Relaxed crystal structures

Pd4SbAs (Cmc21), relaxed in r2SCAN+rVV10:
{"group": "Cmc2_1", "cell": {"a": 3.481, "b": 16.735, "c": 6.744}, "sites": [["Pd", "4a", 0, 0.0336, 0], ["Pd", "4a", 0, 0.1706, 0.4047], ["Pd", "4a", 0, 0.3347, 0.5672], ["Pd", "4a", 0, 0.4173, 0.1757], ["Sb", "4a", 0, 0.2029, 0.7918], ["As", "4a", 0, 0.4444, 0.8132]]}

Sb4As3 (R-3m), relaxed in r2SCAN+rVV10:
{"group": "R-3m", "cell": {"a": 4.092, "c": 77.257}, "sites": [["Sb", "6c", 0, 0, 0.0316], ["Sb", "6c", 0, 0, 0.1771], ["Sb", "6c", 0, 0, 0.2549], ["Sb", "6c", 0, 0, 0.4581], ["As", "6c", 0, 0, 0.1071], ["As", "6c", 0, 0, 0.3194], ["As", "6c", 0, 0, 0.3941]]}

Ni7SbAs2 (I4/mmm), relaxed in r2SCAN+rVV10:
{"group": "I4/mmm", "cell": {"a": 3.787, "c": 17.868}, "sites": [["Ni", "2a", 0, 0, 0], ["Ni", "4d", 0, 0.5, 0.25], ["Ni", "8g", 0, 0.5, 0.0987], ["Sb", "2b", 0, 0, 0.5], ["As", "4e", 0, 0, 0.173]]}

AuSbAs (P213), relaxed in r2SCAN+rVV10:
{"group": "P2_13", "cell": {"a": 6.462}, "sites": [["Au", "4a", 0.0108, 0.0108, 0.0108], ["Sb", "4a", 0.38, 0.38, 0.38], ["As", "4a", 0.6179, 0.6179, 0.6179]]}

Ni7SbAs2 (P63cm), relaxed in r2SCAN+rVV10:
{"group": "P6_3cm", "cell": {"a": 6.823, "c": 12.405}, "sites": [["Ni", "4b", "1/3", "2/3", 0.465], ["Ni", "6c", 0.6199, 0, 0.1161], ["Ni", "6c", 0.2672, 0, 0.4286], ["Ni", "6c", 0.2848, 0, 0.2146], ["Ni", "6c", 0.6367, 0, 0.3362], ["Sb", "4b", "1/3", "2/3", 0.2478], ["As", "2a", 0, 0, 0.3084], ["As", "6c", 0.3172, 0, 0.028]]}
